Relaxed crystal structures

PdHf2O6 (R-3m), relaxed in r2SCAN:
{"group": "R-3m", "cell": {"a": 3.196, "c": 39.963}, "sites": [["Pd", "3a", 0, 0, 0], ["Hf", "6c", 0, 0, 0.1122], ["O", "6c", 0, 0, 0.1969], ["O", "6c", 0, 0, 0.311], ["O", "6c", 0, 0, 0.4211]]}

PdHf2O6 (Pbcn), relaxed in r2SCAN:
{"group": "Pbcn", "cell": {"a": 14.169, "b": 5.672, "c": 5.243}, "sites": [["Pd", "4c", 0, 0.1437, 0.25], ["Hf", "8d", 0.1629, 0.3297, 0.7249], ["O", "8d", 0.0862, 0.3853, 0.4021], ["O", "8d", 0.075, 0.1052, 0.9274], ["O", "8d", 0.2603, 0.1091, 0.5602]]}

PdHf2O6 (C2/c), relaxed in r2SCAN:
{"group": "C2/c", "cell": {"a": 14.979, "b": 5.242, "c": 5.09, "beta": 92.05}, "sites": [["Pd", "4e", 0, 0.1612, 0.25], ["Hf", "8f", 0.1707, 0.2909, 0.7392], ["O", "8f", 0.0993, 0.3899, 0.3971], ["O", "8f", 0.0698, 0.1103, 0.9288], ["O", "8f", 0.2406, 0.0075, 1.0027]]}

PdHf2O6 (P42/mnm), relaxed in r2SCAN:
{"group": "P4_2/mnm", "cell": {"a": 4.749, "c": 9.543}, "sites": [["Pd", "2a", 0, 0, 0], ["Hf", "4e", 0, 0, 0.3337], ["O", "4f", 0.2988, 0.2988, 0], ["O", "8j", 0.3094, 0.3094, 0.3374]]}

PdHf2O6 (C2/c), relaxed in r2SCAN:
{"group": "C2/c", "cell": {"a": 14.532, "b": 5.636, "c": 5.409, "beta": 100.85}, "sites": [["Pd", "4e", 0, 0.1375, 0.25], ["Hf", "8f", 0.1584, 0.3389, 0.8047], ["O", "8f", 0.0857, 0.3774, 0.4445], ["O", "8f", 0.0738, 0.1081, 0.9707], ["O", "8f", 0.2379, 0.4088, 0.1667]]}

PdHf2O6 (Pca21), relaxed in r2SCAN:
{"group": "Pca2_1", "cell": {"a": 5.268, "b": 29.271, "c": 5.25}, "sites": [["Pd", "4a", 0.6044, 0.0383, 0.75], ["Pd", "4a", 0.4025, 0.1157, 0.2535], ["Hf", "4a", 0.5522, 0.195, 0.6858], ["Hf", "4a", 0.4565, 0.2897, 0.0088], ["Hf", "4a", 0.5433, 0.3665, 0.5189], ["Hf", "4a", 0.4583, 0.4616, 0.8446], ["O", "4a", 0.6534, -0.0006, 0.4372], ["O", "4a", 0.6479, 0.077, 0.062], ["O", "4a", 0.3604, 0.0785, 0.573], ["O", "4a", 0.3098, 0.1587, 0.9622], ["O", "4a", 0.6674, 0.1568, 0.378], ["O", "4a", 0.8286, 0.2323, 0.5079], ["O", "4a", 0.1736, 0.2525, 0.1812], ["O", "4a", 0.742, 0.3196, 0.2501], ["O", "4a", 0.2585, 0.3367, 0.2756], ["O", "4a", 0.8403, 0.4017, 0.3582], ["O", "4a", 0.1611, 0.4261, 0.0117], ["O", "4a", 0.749, 0.4909, 0.1009]]}

PdHf2O6 (Pca21), relaxed in r2SCAN:
{"group": "Pca2_1", "cell": {"a": 5.272, "b": 29.44, "c": 5.169}, "sites": [["Pd", "4a", 0.6012, 0.0392, 0.75], ["Pd", "4a", 0.4063, 0.1149, 0.2435], ["Hf", "4a", 0.5516, 0.2072, 0.962], ["Hf", "4a", 0.4552, 0.2832, 0.4502], ["Hf", "4a", 0.5416, 0.3777, 0.1192], ["Hf", "4a", 0.462, 0.4546, 0.6075], ["O", "4a", 0.645, 0.0012, 0.4329], ["O", "4a", 0.6667, 0.0798, 0.056], ["O", "4a", 0.344, 0.0757, 0.5684], ["O", "4a", 0.3601, 0.1485, 0.9205], ["O", "4a", 0.6375, 0.1724, 0.3097], ["O", "4a", 0.2627, 0.2365, 0.7142], ["O", "4a", 0.7424, 0.254, 0.6997], ["O", "4a", 0.1487, 0.3174, 0.6001], ["O", "4a", 0.8521, 0.3436, 0.9707], ["O", "4a", 0.2665, 0.4076, 0.8643], ["O", "4a", 0.7441, 0.4244, 0.8577], ["O", "4a", 0.1281, 0.4867, 0.7368]]}

PdHf2O6 (P321), relaxed in r2SCAN:
{"group": "P321", "cell": {"a": 8.787, "c": 4.772}, "sites": [["Pd", "1a", 0, 0, 0], ["Pd", "2d", "1/3", "2/3", 0.4985], ["Hf", "3e", 0.3661, 0, 0], ["Hf", "3f", 0.699, 0, 0.5], ["O", "6g", 0.1212, 0.9004, 0.7794], ["O", "6g", 0.4286, 0.5435, 0.7292], ["O", "6g", 0.228, 0.7808, 0.268]]}

Hf2TiO6 (P321), relaxed in r2SCAN:
{"group": "P321", "cell": {"a": 8.732, "c": 4.747}, "sites": [["Ti", "1a", 0, 0, 0], ["Ti", "2d", "1/3", "2/3", 0.4981], ["Hf", "3e", 0.3676, 0, 0], ["Hf", "3f", 0.7031, 0, 0.5], ["O", "6g", 0.1223, 0.9068, 0.7764], ["O", "6g", 0.4242, 0.5426, 0.727], ["O", "6g", 0.2301, 0.7796, 0.2698]]}

PdHf2O6 (P212121), relaxed in r2SCAN:
{"group": "P2_12_12_1", "cell": {"a": 8.808, "b": 4.761, "c": 10.171}, "sites": [["Pd", "4a", 0.2473, 0.2498, 0.3754], ["Hf", "4a", 0.8936, 0.2515, 0.3577], ["Hf", "4a", 0.4388, 0.2539, 0.1088], ["O", "4a", 0.4041, 0.4821, 0.4642], ["O", "4a", 0.0759, 0.4818, 0.4498], ["O", "4a", 0.2612, 0.4677, 0.2095], ["O", "4a", 0.2396, 0.0151, 0.5392], ["O", "4a", 0.0829, 0.0232, 0.2957], ["O", "4a", 0.4134, 0.0265, 0.2903]]}

PdHf2O6 (P-31c), relaxed in r2SCAN:
{"group": "P-31c", "cell": {"a": 5.149, "c": 9.23}, "sites": [["Pd", "2d", "2/3", "1/3", 0.25], ["Hf", "2c", "1/3", "2/3", 0.25], ["Hf", "2b", 0, 0, 0], ["O", "12i", 0.3408, 0.0101, 0.1287]]}

PdHf2O6 (Pbcn), relaxed in r2SCAN:
{"group": "Pbcn", "cell": {"a": 4.722, "b": 17.124, "c": 5.246}, "sites": [["Hf", "4c", 0, 0.0529, 0.25], ["Pd", "4c", 0, 0.3833, 0.25], ["Hf", "4c", 0, 0.7198, 0.25], ["O", "8d", 0.2736, 0.1296, 0.4275], ["O", "8d", 0.265, 0.461, 0.4177], ["O", "8d", 0.2733, 0.7985, 0.4165]]}

PdHf2O6 (P21/c), relaxed in r2SCAN:
{"group": "P2_1/c", "cell": {"a": 29.373, "b": 5.249, "c": 5.305, "beta": 90.34}, "sites": [["Pd", "4e", 0.042, 0.1138, 0.1215], ["Pd", "4e", 0.1183, 0.8967, 0.6315], ["Hf", "4e", 0.1968, 0.0526, 0.0672], ["Hf", "4e", 0.291, 0.956, 0.3959], ["Hf", "4e", 0.3674, 0.0439, 0.9078], ["Hf", "4e", 0.4619, 0.9567, 0.2427], ["O", "4e", 0.0013, 0.1806, 0.8363], ["O", "4e", 0.0804, 0.1359, 0.4431], ["O", "4e", 0.0801, 0.8633, 0.9413], ["O", "4e", 0.1615, 0.8112, 0.346], ["O", "4e", 0.1588, 0.1643, 0.757], ["O", "4e", 0.2343, 0.3227, 0.8857], ["O", "4e", 0.2535, 0.6795, 0.573], ["O", "4e", 0.3207, 0.2424, 0.6356], ["O", "4e", 0.3377, 0.758, 0.6659], ["O", "4e", 0.4027, 0.3352, 0.7425], ["O", "4e", 0.4266, 0.6652, 0.4082], ["O", "4e", 0.4911, 0.2414, 0.4857]]}

HfO2 (P321), relaxed in r2SCAN:
{"group": "P321", "cell": {"a": 9.014, "c": 4.733}, "sites": [["Hf", "1a", 0, 0, 0], ["Hf", "2d", "1/3", "2/3", 0.4986], ["Hf", "3e", 0.3645, 0, 0], ["Hf", "3f", 0.7001, 0, 0.5], ["O", "6g", 0.1246, 0.9004, 0.7696], ["O", "6g", 0.4294, 0.5386, 0.7338], ["O", "6g", 0.2257, 0.7845, 0.2655]]}

PdHf2O6 (P321), relaxed in r2SCAN+rVV10:
{"group": "P321", "cell": {"a": 8.764, "c": 4.76}, "sites": [["Pd", "1a", 0, 0, 0], ["Pd", "2d", "1/3", "2/3", 0.4973], ["Hf", "3e", 0.3668, 0, 0], ["Hf", "3f", 0.6996, 0, 0.5], ["O", "6g", 0.1218, 0.9011, 0.7787], ["O", "6g", 0.4283, 0.5435, 0.7286], ["O", "6g", 0.2274, 0.7801, 0.266]]}

PdHf2O6 (Pca21), relaxed in r2SCAN+rVV10:
{"group": "Pca2_1", "cell": {"a": 5.258, "b": 29.175, "c": 5.229}, "sites": [["Pd", "4a", 0.6043, 0.0383, 0.75], ["Pd", "4a", 0.4028, 0.1157, 0.2536], ["Hf", "4a", 0.5513, 0.1949, 0.6853], ["Hf", "4a", 0.4571, 0.2899, 0.0089], ["Hf", "4a", 0.5428, 0.3665, 0.5202], ["Hf", "4a", 0.4587, 0.4616, 0.8485], ["O", "4a", 0.6539, -0.0009, 0.4376], ["O", "4a", 0.6479, 0.077, 0.0619], ["O", "4a", 0.3604, 0.0784, 0.5728], ["O", "4a", 0.3086, 0.1591, 0.963], ["O", "4a", 0.6692, 0.1564, 0.3785], ["O", "4a", 0.831, 0.232, 0.5104], ["O", "4a", 0.171, 0.2529, 0.178], ["O", "4a", 0.7417, 0.3194, 0.2521], ["O", "4a", 0.2589, 0.337, 0.2752], ["O", "4a", 0.8444, 0.4013, 0.3643], ["O", "4a", 0.1569, 0.4266, 0.0099], ["O", "4a", 0.7485, 0.4906, 0.1047]]}

PdHf2O6 (Pnma), relaxed in r2SCAN:
{"group": "Pnma", "cell": {"a": 6.095, "b": 5.732, "c": 11.524}, "sites": [["Pd", "4a", 0, 0, 0], ["Hf", "4c", 0.0626, 0.25, 0.4039], ["Hf", "4c", 0.1895, 0.25, 0.7055], ["O", "4c", 0.0298, 0.25, 0.8828], ["O", "4c", 0.4058, 0.25, 0.3943], ["O", "8d", 0.0928, 0.519, 0.2901], ["O", "8d", 0.1868, 0.0129, 0.5522]]}

PdHf2O6 (Pnma), relaxed in HSE06:
{"group": "Pnma", "cell": {"a": 6.073, "b": 5.721, "c": 11.532}, "sites": [["Pd", "4a", 0, 0, 0], ["Hf", "4c", 0.0626, 0.25, 0.4041], ["Hf", "4c", 0.1912, 0.25, 0.7054], ["O", "4c", 0.0311, 0.25, 0.8847], ["O", "4c", 0.4068, 0.25, 0.3963], ["O", "8d", 0.0908, 0.5193, 0.2902], ["O", "8d", 0.1889, 0.0126, 0.5516]]}
